Relaxed point defects in MgSnAg2Se4 (I-42m)

Each is one defect in a periodic cell, named by the atoms that it adds and removes. Nearby atoms may have rearranged, and its site needn't be the most stable one. Unless it was free, the lattice is the bulk crystal's, which may come from another functional.

Se in place of one Mg atom (Ag12Mg5Se25Sn6, charge +1, atomic moments summing to 0.7 μB), loosely relaxed in r2SCAN+rVV10:
48
Lattice="2.9528 -8.8583 -6.1867 2.9528 8.8583 -6.1867 8.8583 -2.9528 6.1867" pbc="T T T"
Ag 5.854 -2.923 -9.249
Ag 8.923 0.062 -9.124
Se 4.415 -4.474 -7.682
Se 7.358 -1.455 -7.687
Se 4.597 1.58 -7.693
Sn 5.963 -5.859 -6.158
Mg 2.966 -2.959 -6.168
Mg 8.9 -2.927 -6.224
Sn 5.921 0.016 -6.163
Mg 2.969 2.945 -6.212
Mg 8.844 2.954 -6.163
Sn 5.924 5.866 -6.184
Sn 11.791 0.101 -6.084
Se 4.635 -7.487 -4.753
Se 7.403 -4.339 -4.691
Se 4.458 -1.463 -4.684
Se 10.378 -1.474 -4.675
Se 7.379 1.467 -4.652
Se 4.378 4.495 -4.694
Se 13.072 -4.465 -4.64
Ag 3.233 -5.987 -3.287
Ag 8.751 5.851 -3.252
Ag 8.883 -5.819 -3.168
Ag 5.905 -2.946 -3.055
Ag 8.87 -0.021 -3.1
Ag 3.037 0.098 -3.148
Ag 5.861 2.997 -3.147
Ag 11.8 -2.771 -2.887
Se 1.65 -1.508 -1.583
Se 10.078 -10.316 -1.541
Se 7.471 -7.284 -1.475
Se 4.431 -4.444 -1.507
Se 10.339 -4.417 -1.488
Se 7.405 -1.491 -1.489
Se 4.45 1.534 -1.503
Se 10.325 1.495 -1.511
Se 7.394 4.387 -1.523
Se 11.297 5.49 -0.284
Sn 8.871 -2.943 0.007
Mg 5.866 -0.03 -0.02
Sn 8.734 2.82 -0.039
Se 7.428 -4.437 1.511
Se 10.318 -1.454 1.497
Se 4.339 -1.44 1.512
Se 10.385 -7.395 1.605
Se 7.347 1.397 1.552
Ag 8.887 -5.86 3.137
Ag 8.809 -0.095 3.181

Se in place of one Mg atom (Ag12Mg5Se25Sn6, charge -1, atomic moments summing to 0.7 μB), loosely relaxed in r2SCAN+rVV10:
48
Lattice="2.9528 -8.8583 -6.1867 2.9528 8.8583 -6.1867 8.8583 -2.9528 6.1867" pbc="T T T"
Ag 5.67 -2.819 -9.305
Ag 5.86 3.041 -9.142
Se 7.36 -1.417 -7.782
Se 4.42 -4.457 -7.703
Se 4.379 1.442 -7.661
Mg 8.867 -2.909 -6.28
Mg 2.958 -2.967 -6.175
Sn 5.927 0.003 -6.216
Mg 2.957 2.999 -6.161
Sn 5.885 -5.859 -6.135
Mg 8.868 2.958 -6.093
Se 13.283 -4.314 -4.843
Se 7.375 -4.335 -4.721
Se 4.485 -1.469 -4.702
Se 10.351 -1.473 -4.731
Se 4.363 4.556 -4.661
Se 4.44 -7.237 -4.567
Se 7.312 1.475 -4.644
Ag 11.437 2.723 -3.328
Ag 8.847 -0.045 -3.162
Ag 2.925 0.06 -3.213
Ag 6 -8.767 -3.133
Ag 8.782 -5.841 -3.098
Ag 11.808 -3.026 -3.128
Ag 5.734 2.946 -3.115
Ag 5.836 -3.022 -3.015
Ag 8.921 6.056 -2.822
Se 1.706 -2.022 -2.095
Se 7.341 4.365 -1.562
Se 10.305 -4.414 -1.468
Se 7.388 -1.494 -1.51
Se 4.33 1.452 -1.462
Se 7.384 -7.33 -1.439
Se 4.433 -4.449 -1.356
Se 10.219 1.449 -1.446
Se 10.476 -10.383 -1.255
Se 1.17 -0.494 -0.159
Sn 8.89 -8.886 -0.069
Sn 8.857 -2.923 0.022
Mg 5.909 0.004 0.006
Sn 8.824 3.012 0.047
Sn 2.913 -2.836 0.052
Se 10.312 -7.417 1.494
Se 7.305 -4.273 1.543
Se 10.245 -1.382 1.527
Se 7.331 1.528 1.517
Se 4.512 -1.493 1.568
Ag 8.628 -0.007 3.176

Ag in place of one Se atom (Ag13Mg6Se23Sn6, charge +1), loosely relaxed in r2SCAN+rVV10:
48
Lattice="2.9528 -8.8583 -6.1867 2.9528 8.8583 -6.1867 8.8583 -2.9528 6.1867" pbc="T T T"
Ag 5.958 -2.936 -9.571
Ag 5.701 3.168 -9.045
Ag 9.116 -0.428 -8.795
Se 4.684 -4.283 -7.681
Se 4.441 1.37 -7.715
Se 7.247 -1.632 -7.623
Mg 3.059 -2.886 -6.278
Mg 8.792 -3.074 -6.121
Sn 5.939 -0.006 -6.143
Sn 11.633 -0.031 -6.108
Sn 5.788 -6.12 -6.038
Ag 3.14 -6.325 -5.884
Se 4.522 4.381 -4.767
Se 7.375 -4.599 -4.651
Se 13.203 -4.385 -4.7
Se 4.414 -1.408 -4.656
Se 7.392 1.485 -4.673
Se 10.213 -1.48 -4.603
Ag 5.968 -2.961 -3.274
Ag 8.979 -6.008 -3.197
Ag 3.089 0.317 -3.193
Ag 11.678 -2.982 -3.052
Ag 6.025 3.069 -3.05
Ag 8.75 0.023 -2.959
Se 1.701 -1.386 -1.587
Se 10.194 -10.343 -1.48
Se 7.432 -7.351 -1.52
Se 10.249 -4.461 -1.472
Se 4.521 -4.357 -1.532
Se 7.329 -1.569 -1.485
Se 10.373 1.504 -1.532
Se 4.51 1.615 -1.478
Se 7.491 4.498 -1.46
Mg 11.654 5.602 -0.262
Mg 5.934 0.053 -0.054
Mg 5.907 -5.901 0.008
Sn 2.997 -2.958 -0.031
Sn 8.865 -2.928 0.032
Mg 11.813 -0.056 -0.03
Sn 8.866 2.905 -0.006
Se 10.354 -7.415 1.43
Se 7.459 -4.476 1.526
Se 10.23 -1.375 1.537
Se 4.331 -1.342 1.456
Se 7.527 1.363 1.501
Ag 5.798 -2.973 2.854
Ag 8.963 -5.82 3.201
Ag 8.947 0.095 3.451

Ag in place of one Se atom (Ag13Mg6Se23Sn6, charge -1), relaxed in r2SCAN+rVV10:
48
Lattice="2.9528 -8.8583 -6.1867 2.9528 8.8583 -6.1867 8.8583 -2.9528 6.1867" pbc="T T T"
Ag 6.106 -3.032 -9.018
Ag 6.176 2.901 -8.978
Se 7.498 -1.213 -7.869
Se 4.449 1.39 -7.751
Se 4.509 -4.534 -7.622
Mg 8.827 -2.889 -6.331
Sn 5.984 0.008 -6.218
Mg 3.068 -2.985 -6.121
Sn 5.857 -6.116 -5.976
Ag 3.147 -6.583 -5.576
Se 7.446 -4.446 -4.815
Se 10.328 -1.51 -4.788
Se 4.565 -1.455 -4.688
Se 7.346 1.521 -4.661
Se 4.419 4.443 -4.718
Se 13.242 -4.708 -4.539
Ag 5.184 -7.806 -3.86
Ag 6.113 -2.967 -3.151
Ag 11.732 -2.993 -3.192
Ag 8.845 -0.094 -3.2
Ag 3.123 0.085 -3.095
Ag 11.943 2.87 -2.978
Ag 5.889 3.044 -3.043
Ag 8.714 -5.915 -2.948
Se 6.823 -7.339 -1.895
Se 10.359 -4.5 -1.459
Se 1.633 -1.455 -1.485
Se 10.257 1.447 -1.528
Se 7.501 4.442 -1.515
Se 10.455 -10.495 -1.388
Se 4.579 -4.246 -1.387
Se 7.436 -1.497 -1.394
Se 4.512 1.501 -1.407
Sn 8.751 -8.614 -0.156
Mg 11.838 -0.012 -0.078
Mg 11.587 5.395 -0.106
Mg 5.932 -5.916 -0.019
Sn 8.922 -3.01 0.034
Sn 8.769 2.842 0.043
Sn 3.024 -2.902 0.106
Mg 5.867 -0.081 0.119
Se 10.407 -1.507 1.484
Se 7.497 -4.51 1.564
Se 7.327 1.442 1.614
Se 10.661 -7.419 1.721
Se 4.183 -1.267 1.719
Ag 5.884 -2.888 2.908
Ag 8.885 -0.092 3.117

Ag in place of one Se atom (Ag13Mg6Se23Sn6, charge -3), loosely relaxed in r2SCAN+rVV10:
48
Lattice="2.9528 -8.8583 -6.1867 2.9528 8.8583 -6.1867 8.8583 -2.9528 6.1867" pbc="T T T"
Ag 5.352 2.434 -9.634
Ag 5.887 -3.085 -9.424
Ag 8.535 -0.699 -9.432
Se 4.456 -4.456 -7.716
Se 7.172 -1.639 -7.497
Se 4.234 1.344 -7.539
Mg 3.026 -2.991 -6.179
Mg 9.046 -2.834 -6.185
Sn 5.924 -6.002 -6.103
Sn 5.863 0.031 -6.074
Mg 3.334 -8.454 -5.426
Se 7.595 -4.359 -4.817
Se 4.535 4.49 -4.834
Se 10.43 -1.271 -4.735
Se 7.374 1.529 -4.662
Se 13.374 -4.281 -4.581
Se 4.412 -1.472 -4.578
Ag 4.999 -6.954 -3.648
Ag 8.743 -6.053 -3.159
Ag 5.895 -3.212 -3.174
Ag 11.611 -2.997 -3.152
Ag 2.881 -0.008 -2.975
Ag 8.867 0.02 -3.043
Ag 5.999 3.243 -3.048
Se 4.339 -4.868 -1.879
Se 7.037 -7.496 -1.807
Se 7.333 -1.571 -1.582
Se 4.547 1.571 -1.649
Se 7.602 4.636 -1.569
Se 10.258 -4.55 -1.511
Se 10.364 1.561 -1.518
Se 1.181 -1.05 -1.294
Se 10.697 -10.586 -1.249
Sn 2.93 -2.914 -0.452
Sn 8.955 -8.801 -0.305
Mg 5.859 -5.953 -0.166
Sn 8.839 -2.985 -0.064
Mg 5.906 0.056 -0.092
Mg 11.759 0.072 0.061
Sn 8.942 3.081 0.066
Se 4.432 -1.508 1.335
Se 7.329 -4.45 1.394
Se 10.289 -7.309 1.508
Se 10.257 -1.51 1.472
Se 7.422 1.431 1.467
Ag 6.176 -2.615 3.001
Ag 8.946 -5.694 3.16
Ag 8.719 -0.09 3.182

Ag in place of one Se atom (Ag13Mg6Se23Sn6, charge -2, atomic moments summing to 0.6 μB), relaxed in r2SCAN+rVV10:
48
Lattice="2.9528 -8.8583 -6.1867 2.9528 8.8583 -6.1867 8.8583 -2.9528 6.1867" pbc="T T T"
Ag 6.092 -3.03 -9.037
Ag 6.091 2.851 -8.978
Se 7.49 -1.252 -7.812
Se 4.398 1.376 -7.671
Se 4.51 -4.536 -7.625
Mg 8.926 -2.834 -6.299
Sn 5.974 -0.011 -6.189
Mg 2.952 2.923 -6.182
Mg 3.068 -2.993 -6.134
Mg 2.996 8.531 -5.974
Sn 5.936 -6.085 -5.945
Ag 3.131 -6.515 -5.547
Se 7.561 -4.372 -4.802
Se 10.424 -1.411 -4.806
Se 4.53 -1.455 -4.661
Se 7.364 1.523 -4.679
Se 4.453 4.428 -4.705
Se 13.271 -4.688 -4.528
Ag 5.006 -7.895 -3.942
Ag 6.124 -2.967 -3.175
Ag 11.764 -2.97 -3.222
Ag 8.857 -0.099 -3.208
Ag 3.056 0.032 -3.022
Ag 11.835 2.87 -3.021
Ag 5.957 3.073 -3.007
Ag 8.703 -5.924 -2.911
Se 6.764 -7.374 -2.032
Se 10.371 -4.486 -1.477
Se 4.547 -4.279 -1.457
Se 1.531 -1.503 -1.476
Se 10.265 1.408 -1.492
Se 4.548 1.49 -1.463
Se 7.556 4.486 -1.518
Se 10.478 -10.637 -1.37
Se 7.434 -1.498 -1.398
Sn 8.848 -8.62 -0.301
Mg 5.917 -5.973 -0.128
Sn 8.918 -3.018 0.028
Sn 3.013 -2.921 0.05
Mg 5.871 -0.058 0.103
Sn 8.803 2.867 0.058
Se 7.434 -4.532 1.488
Se 10.35 -1.525 1.543
Se 7.325 1.444 1.617
Se 10.604 -7.389 1.695
Se 4.15 -1.268 1.657
Ag 5.899 -2.836 2.851
Ag 8.785 -0.107 3.204

Ag in place of one Mg atom (Ag13Mg5Se24Sn6, charge -1), relaxed in r2SCAN+rVV10:
48
Lattice="2.9528 -8.8583 -6.1867 2.9528 8.8583 -6.1867 8.8583 -2.9528 6.1867" pbc="T T T"
Ag 5.878 -2.974 -9.293
Se 4.455 -4.455 -7.669
Se 7.363 -1.457 -7.714
Se 4.426 1.452 -7.699
Mg 2.965 -2.958 -6.191
Mg 8.889 -2.922 -6.221
Sn 5.915 0.008 -6.205
Sn 5.913 -5.897 -6.131
Se 4.475 -7.339 -4.654
Se 13.249 -4.462 -4.653
Se 7.422 -4.394 -4.699
Se 4.464 -1.461 -4.701
Se 10.359 -1.438 -4.707
Se 7.361 1.468 -4.682
Se 4.45 4.444 -4.705
Ag 5.923 -8.839 -3.105
Ag 2.965 -5.911 -3.094
Ag 8.849 -5.912 -3.093
Ag 5.901 -2.978 -3.092
Ag 11.774 -2.983 -3.106
Ag 2.959 -0.035 -3.086
Ag 8.858 -0.004 -3.095
Ag 11.812 2.903 -3.092
Ag 5.883 2.954 -3.082
Se 1.492 -1.528 -1.551
Se 10.278 -10.293 -1.549
Se 7.372 -7.373 -1.488
Se 4.42 -4.431 -1.492
Se 10.303 -4.417 -1.478
Se 7.394 -1.502 -1.497
Se 4.392 1.498 -1.492
Se 10.289 1.489 -1.481
Se 7.399 4.402 -1.505
Ag 11.809 -11.793 -0.007
Sn 8.879 -8.849 -0.042
Mg 5.905 -5.894 0.013
Sn 2.934 -2.933 -0.045
Sn 8.856 -2.945 0.026
Mg 5.884 -0.004 -0.017
Mg 11.81 0.009 -0.008
Sn 8.852 2.968 0.047
Se 10.333 -7.398 1.487
Se 7.397 -4.418 1.518
Se 4.408 -1.495 1.482
Se 10.333 -1.481 1.514
Se 7.364 1.469 1.492
Ag 5.886 -2.938 3.09
Ag 8.84 0.016 3.1

Ag in place of one Sn atom (Ag13Mg6Se24Sn5, charge -3), relaxed in r2SCAN+rVV10:
48
Lattice="2.9528 -8.8583 -6.1867 2.9528 8.8583 -6.1867 8.8583 -2.9528 6.1867" pbc="T T T"
Mg 5.892 0.001 -12.291
Ag 5.963 -2.932 -9.25
Ag 8.835 -0.072 -9.264
Ag 5.849 2.948 -9.234
Se 4.416 -4.445 -7.7
Se 7.4 -1.499 -7.723
Se 4.393 1.513 -7.717
Mg 8.798 -2.905 -6.287
Mg 3.017 2.91 -6.254
Sn 5.897 -5.886 -6.185
Ag 5.908 0.019 -6.174
Sn 11.763 0.007 -6.172
Sn 5.914 5.866 -6.174
Mg 2.991 -2.905 -6.141
Mg 8.821 2.906 -6.113
Se 4.45 -7.345 -4.651
Se 7.387 -4.429 -4.696
Se 4.392 -1.521 -4.67
Se 10.316 -1.501 -4.725
Se 4.435 4.42 -4.691
Se 13.248 -4.437 -4.616
Se 7.427 1.518 -4.649
Ag 8.853 -5.915 -3.109
Ag 5.859 -2.917 -3.121
Ag 2.96 -0.092 -3.129
Ag 8.875 0.064 -3.149
Ag 5.951 2.915 -3.116
Ag 11.824 2.931 -3.079
Ag 8.84 5.882 -3.106
Ag 11.795 -2.875 -3.036
Se 10.299 -10.347 -1.466
Se 7.379 -7.387 -1.516
Se 4.444 -4.426 -1.479
Se 10.307 -4.43 -1.499
Se 7.45 -1.504 -1.547
Se 4.376 1.499 -1.537
Se 10.326 1.492 -1.458
Se 7.394 4.406 -1.474
Se 1.463 -1.488 -1.43
Mg 5.921 -0.003 -0.108
Sn 8.893 -2.931 0.012
Sn 8.88 2.977 0.007
Se 4.458 -1.47 1.439
Se 10.316 -7.392 1.456
Se 7.425 -4.411 1.494
Se 10.343 -1.457 1.519
Se 7.379 1.468 1.457
Ag 8.827 -0.019 3.105

Ag in place of one Sn atom (Ag13Mg6Se24Sn5, charge -2, atomic moments summing to 0.7 μB), relaxed in r2SCAN+rVV10:
48
Lattice="2.9528 -8.8583 -6.1867 2.9528 8.8583 -6.1867 8.8583 -2.9528 6.1867" pbc="T T T"
Mg 5.888 0 -12.282
Ag 5.986 -2.936 -9.275
Ag 8.849 -0.07 -9.279
Ag 5.845 2.958 -9.267
Se 4.425 -4.44 -7.713
Se 7.359 -1.448 -7.738
Se 4.442 1.472 -7.731
Mg 8.768 -2.883 -6.264
Sn 5.895 -5.885 -6.195
Mg 2.984 -2.912 -6.157
Sn 11.782 0.013 -6.184
Mg 3.031 2.875 -6.235
Sn 5.918 5.878 -6.17
Ag 5.92 0.032 -6.145
Mg 8.848 2.922 -6.126
Se 4.46 -7.341 -4.656
Se 7.361 -4.419 -4.693
Se 4.397 -1.509 -4.687
Se 10.316 -1.477 -4.718
Se 7.438 1.517 -4.651
Se 4.456 4.405 -4.674
Se 13.235 -4.458 -4.618
Ag 8.851 -5.9 -3.118
Ag 5.832 -2.917 -3.109
Ag 11.8 -2.862 -3.063
Ag 2.95 -0.108 -3.12
Ag 8.887 0.068 -3.137
Ag 5.958 2.908 -3.109
Ag 11.81 2.938 -3.071
Ag 8.843 5.874 -3.096
Se 10.305 -10.35 -1.464
Se 7.388 -7.39 -1.518
Se 4.423 -4.435 -1.474
Se 10.312 -4.419 -1.513
Se 7.438 -1.503 -1.55
Se 4.369 1.494 -1.54
Se 7.377 4.417 -1.467
Se 1.456 -1.497 -1.422
Se 10.339 1.48 -1.444
Mg 5.914 -0.003 -0.102
Sn 8.886 -2.936 -0.002
Sn 8.861 2.959 0.011
Se 10.309 -7.381 1.467
Se 7.428 -4.402 1.497
Se 4.461 -1.476 1.458
Se 10.344 -1.483 1.52
Se 7.372 1.46 1.469
Ag 8.835 -0.026 3.101

Mg in place of one Se atom (Ag12Mg7Se23Sn6, charge +2), loosely relaxed in r2SCAN+rVV10:
48
Lattice="2.9528 -8.8583 -6.1867 2.9528 8.8583 -6.1867 8.8583 -2.9528 6.1867" pbc="T T T"
Ag 5.814 -3.024 -9.478
Ag 9.049 -0.364 -8.762
Ag 5.57 3.311 -8.631
Se 7.172 -1.624 -7.652
Se 4.338 1.312 -7.722
Se 4.611 -4.398 -7.505
Mg 3.195 -6.149 -6.26
Mg 8.834 -3.007 -6.224
Mg 3.082 -2.789 -6.165
Sn 5.918 0.033 -6.139
Sn 11.593 -0.013 -6.127
Sn 5.807 5.99 -6.139
Sn 5.996 -6.238 -5.839
Se 13.232 -4.47 -4.815
Se 7.527 -4.527 -4.656
Se 7.411 1.501 -4.684
Se 4.479 4.379 -4.693
Se 4.465 -1.363 -4.572
Se 10.188 -1.448 -4.621
Ag 6.022 -2.979 -3.295
Ag 11.708 -3.048 -3.257
Ag 6.152 3.166 -3.067
Ag 8.981 -5.917 -3.022
Ag 3.138 0.233 -2.953
Ag 8.767 0.066 -2.937
Se 10.268 -10.201 -1.535
Se 7.38 -7.294 -1.482
Se 7.394 -1.594 -1.484
Se 1.534 -1.296 -1.498
Se 10.355 1.565 -1.493
Se 4.646 1.688 -1.477
Se 10.368 -4.399 -1.447
Se 4.495 -4.174 -1.45
Se 7.662 4.536 -1.45
Mg 10.809 4.982 -1.069
Mg 5.887 -0.059 -0.099
Mg 5.861 -5.804 0.037
Sn 8.932 -2.916 0.047
Mg 11.821 -0.032 -0.031
Sn 8.742 2.782 0.119
Se 10.506 -7.611 1.417
Se 4.295 -1.33 1.519
Se 7.58 -4.524 1.563
Se 10.393 -1.477 1.563
Se 7.315 1.315 1.569
Ag 5.91 -2.955 2.75
Ag 9.13 0.199 3.093
Ag 9.174 -5.979 3.152

Mg in place of one Se atom (Ag12Mg7Se23Sn6, charge -2), loosely relaxed in r2SCAN+rVV10:
48
Lattice="2.9528 -8.8583 -6.1867 2.9528 8.8583 -6.1867 8.8583 -2.9528 6.1867" pbc="T T T"
Mg 5.915 -0.309 -11.902
Ag 5.861 2.599 -9.286
Ag 6.067 -3.075 -9.019
Se 7.46 -1.296 -7.781
Se 4.335 1.339 -7.59
Se 4.557 -4.607 -7.426
Mg 9.041 -2.728 -6.291
Sn 5.99 -0.004 -6.159
Mg 3.124 -2.878 -6.094
Mg 2.93 2.91 -6.118
Mg 3.202 -6.226 -5.89
Sn 6.343 -6.085 -5.758
Se 10.504 -1.28 -4.805
Se 7.773 -4.163 -4.675
Se 7.448 1.535 -4.73
Se 4.451 4.406 -4.669
Se 4.554 -1.399 -4.565
Se 13.179 -4.758 -4.433
Ag 4.857 -7.856 -4.148
Ag 11.71 -2.942 -3.22
Ag 8.861 -0.081 -3.167
Ag 6.003 -3.081 -3.087
Ag 11.82 2.903 -3.067
Ag 6.064 3.079 -3.049
Ag 8.73 -5.966 -2.924
Ag 3.013 0.007 -2.848
Se 6.671 -7.345 -2.186
Se 4.291 -4.428 -1.601
Se 10.378 -4.503 -1.46
Se 10.291 1.414 -1.465
Se 4.709 1.466 -1.51
Se 7.605 4.502 -1.498
Se 7.45 -1.556 -1.421
Se 1.388 -1.475 -1.391
Se 10.518 -10.612 -1.285
Sn 8.767 -8.547 -0.429
Mg 5.869 -5.934 -0.267
Sn 8.925 -3.036 0.043
Sn 2.954 -2.948 0.003
Mg 5.902 -0.135 0.083
Sn 8.785 2.833 0.073
Se 7.37 -4.544 1.43
Se 10.55 -7.386 1.566
Se 10.362 -1.578 1.594
Se 4.141 -1.319 1.61
Se 7.33 1.373 1.63
Ag 5.935 -2.799 2.865
Ag 8.855 -0.103 3.234

Mg in place of one Se atom (Ag12Mg7Se23Sn6, charge +1, atomic moments summing to 0.7 μB), loosely relaxed in r2SCAN+rVV10:
48
Lattice="2.9528 -8.8583 -6.1867 2.9528 8.8583 -6.1867 8.8583 -2.9528 6.1867" pbc="T T T"
Ag 5.793 -3.057 -9.486
Ag 8.962 -0.302 -8.792
Ag 5.608 3.319 -8.668
Se 4.379 1.313 -7.752
Se 7.149 -1.639 -7.667
Se 4.598 -4.433 -7.517
Mg 3.131 -6.145 -6.243
Mg 8.825 -3.007 -6.23
Sn 11.529 0.049 -6.192
Mg 3.127 -2.8 -6.123
Sn 5.942 0.043 -6.14
Sn 5.831 5.993 -6.14
Sn 5.956 -6.246 -5.818
Se 13.216 -4.48 -4.803
Se 7.513 -4.526 -4.688
Se 7.409 1.508 -4.656
Se 4.478 4.374 -4.711
Se 10.102 -1.484 -4.618
Se 4.506 -1.347 -4.557
Ag 6.039 -2.991 -3.269
Ag 11.678 -3.013 -3.273
Ag 8.978 -5.897 -3.018
Ag 3.126 0.237 -2.965
Ag 6.119 3.161 -3.046
Ag 8.784 0.051 -2.919
Se 10.357 -10.318 -1.565
Se 7.205 -7.166 -1.602
Se 1.553 -1.265 -1.451
Se 10.36 1.6 -1.503
Se 7.66 4.526 -1.46
Se 10.409 -4.417 -1.435
Se 4.52 -4.176 -1.421
Se 7.398 -1.594 -1.443
Se 4.629 1.667 -1.446
Mg 10.834 4.931 -1.067
Mg 5.88 -0.064 -0.058
Mg 11.847 -0.023 -0.086
Sn 8.953 -2.945 0.046
Mg 5.853 -5.794 0.06
Sn 8.724 2.78 0.126
Se 10.616 -7.517 1.458
Se 10.431 -1.468 1.506
Se 7.606 -4.545 1.569
Se 4.291 -1.336 1.557
Se 7.322 1.308 1.599
Ag 5.942 -2.948 2.732
Ag 9.099 0.092 3.114
Ag 9.239 -5.957 3.162

Mg in place of one Se atom (Ag12Mg7Se23Sn6, charge -1, atomic moments summing to 0.5 μB), relaxed in r2SCAN+rVV10:
48
Lattice="2.9528 -8.8583 -6.1867 2.9528 8.8583 -6.1867 8.8583 -2.9528 6.1867" pbc="T T T"
Mg 5.896 -0.372 -12.055
Ag 5.906 2.795 -9.158
Ag 6.079 -3.086 -9.051
Se 7.465 -1.315 -7.806
Se 4.388 1.33 -7.657
Se 4.527 -4.59 -7.466
Mg 8.95 -2.816 -6.284
Sn 6.012 -0.009 -6.18
Mg 2.969 2.902 -6.171
Mg 3.109 -2.849 -6.083
Mg 3.121 -6.175 -5.914
Sn 6.197 -6.107 -5.888
Se 10.413 -1.367 -4.79
Se 7.653 -4.328 -4.714
Se 7.449 1.513 -4.714
Se 4.466 4.395 -4.683
Se 4.578 -1.397 -4.583
Se 13.213 -4.735 -4.444
Ag 4.889 -7.765 -4.111
Ag 11.704 -2.959 -3.219
Ag 6.057 -3.042 -3.112
Ag 8.859 -0.085 -3.133
Ag 6.085 3.074 -3.071
Ag 11.846 2.91 -3.027
Ag 8.716 -5.994 -2.854
Ag 3.051 0.046 -2.91
Se 6.644 -7.365 -2.138
Se 10.366 -4.496 -1.465
Se 4.393 -4.351 -1.532
Se 10.3 1.42 -1.472
Se 4.683 1.498 -1.488
Se 7.588 4.479 -1.473
Se 1.491 -1.478 -1.419
Se 7.442 -1.545 -1.405
Se 10.509 -10.589 -1.277
Sn 8.667 -8.596 -0.381
Mg 5.892 -5.932 -0.203
Sn 8.925 -3.024 0.049
Sn 2.994 -2.938 0.054
Mg 5.912 -0.115 0.112
Sn 8.812 2.835 0.078
Se 7.415 -4.548 1.465
Se 10.555 -7.392 1.571
Se 10.39 -1.559 1.563
Se 7.344 1.411 1.64
Se 4.171 -1.306 1.653
Ag 5.898 -2.875 2.868
Ag 8.849 -0.128 3.192

Mg in place of one Ag atom (Ag11Mg7Se24Sn6, charge +1), relaxed in r2SCAN+rVV10:
48
Lattice="2.9528 -8.8583 -6.1867 2.9528 8.8583 -6.1867 8.8583 -2.9528 6.1867" pbc="T T T"
Ag 5.897 -2.969 -9.282
Se 4.423 -4.449 -7.692
Se 7.366 -1.468 -7.7
Se 4.479 1.493 -7.727
Sn 5.914 -5.855 -6.181
Mg 8.869 -2.954 -6.191
Mg 2.97 -2.923 -6.204
Sn 5.959 0.011 -6.177
Sn 11.813 -0.042 -6.193
Sn 5.869 5.907 -6.161
Se 7.382 -4.431 -4.664
Se 13.282 -4.442 -4.679
Se 4.448 -1.424 -4.708
Se 10.333 -1.448 -4.672
Se 7.373 1.498 -4.671
Se 4.439 4.415 -4.678
Se 4.415 -7.335 -4.646
Ag 5.917 -8.859 -3.082
Mg 2.954 -5.907 -3.093
Ag 8.889 -5.906 -3.099
Ag 5.872 -2.958 -3.118
Ag 11.803 -2.948 -3.11
Ag 2.944 0.009 -3.104
Ag 8.819 -0.007 -3.072
Ag 11.815 2.937 -3.081
Ag 8.862 5.881 -3.108
Ag 5.88 2.932 -3.042
Se 10.326 -10.336 -1.513
Se 7.435 -7.402 -1.497
Se 4.376 -4.452 -1.527
Se 10.325 -4.401 -1.504
Se 1.496 -1.492 -1.507
Se 7.36 -1.518 -1.506
Se 4.366 1.482 -1.47
Se 10.3 1.491 -1.51
Se 7.395 4.414 -1.502
Mg 5.937 -5.92 -0.002
Sn 8.856 -2.944 -0.004
Mg 5.902 -0.001 -0.003
Mg 11.79 0.017 -0.014
Sn 8.855 2.96 0.005
Mg 11.801 5.889 -0.006
Se 10.369 -7.425 1.529
Se 7.415 -4.431 1.495
Se 4.408 -1.505 1.498
Se 10.33 -1.484 1.487
Se 7.397 1.483 1.491
Ag 8.853 -0.009 3.078

Sn in place of one Se atom (Ag12Mg6Se23Sn7, charge -2), loosely relaxed in r2SCAN+rVV10:
48
Lattice="2.9528 -8.8583 -6.1867 2.9528 8.8583 -6.1867 8.8583 -2.9528 6.1867" pbc="T T T"
Mg 5.959 0.14 -12.053
Ag 8.3 -0.838 -9.613
Ag 5.98 -3.12 -9.459
Ag 5.069 2.499 -9.406
Se 4.544 -4.404 -7.642
Se 7.168 -1.649 -7.489
Se 4.132 1.189 -7.475
Mg 9.177 -2.713 -6.227
Mg 3.156 -2.875 -6.091
Sn 6.104 -5.722 -6.031
Sn 5.94 0.065 -6.039
Se 7.737 -4.183 -4.752
Se 7.549 1.573 -4.778
Se 4.586 4.423 -4.818
Se 10.52 -1.217 -4.697
Se 13.264 -4.436 -4.586
Se 4.517 -1.357 -4.473
Sn 4.74 -7.037 -3.91
Ag 11.502 -3.082 -3.191
Ag 8.732 -5.958 -3.071
Ag 5.984 -3.142 -3.094
Ag 6 3.005 -3.123
Ag 8.84 -0.052 -3.044
Ag 2.868 0.051 -2.908
Se 6.849 -7.574 -2.265
Se 4.296 -4.921 -2.183
Se 7.541 4.499 -1.568
Se 7.329 -1.526 -1.472
Se 10.349 1.535 -1.517
Se 4.489 1.609 -1.473
Se 10.263 -4.563 -1.417
Se 1.369 -1.326 -1.294
Se 10.41 -10.279 -1.249
Mg 5.91 -5.975 -0.474
Sn 3.223 -2.991 -0.299
Sn 8.831 -8.381 -0.2
Sn 8.826 -2.988 0.02
Sn 8.907 3.011 -0.003
Mg 5.918 0.094 0.053
Mg 11.759 0.056 0.097
Se 7.271 -4.549 1.309
Se 4.537 -1.465 1.525
Se 10.246 -1.5 1.545
Se 7.482 1.536 1.53
Se 10.502 -7.234 1.582
Ag 8.937 -5.754 3.096
Ag 6.188 -2.823 3.091
Ag 8.818 -0.012 3.245
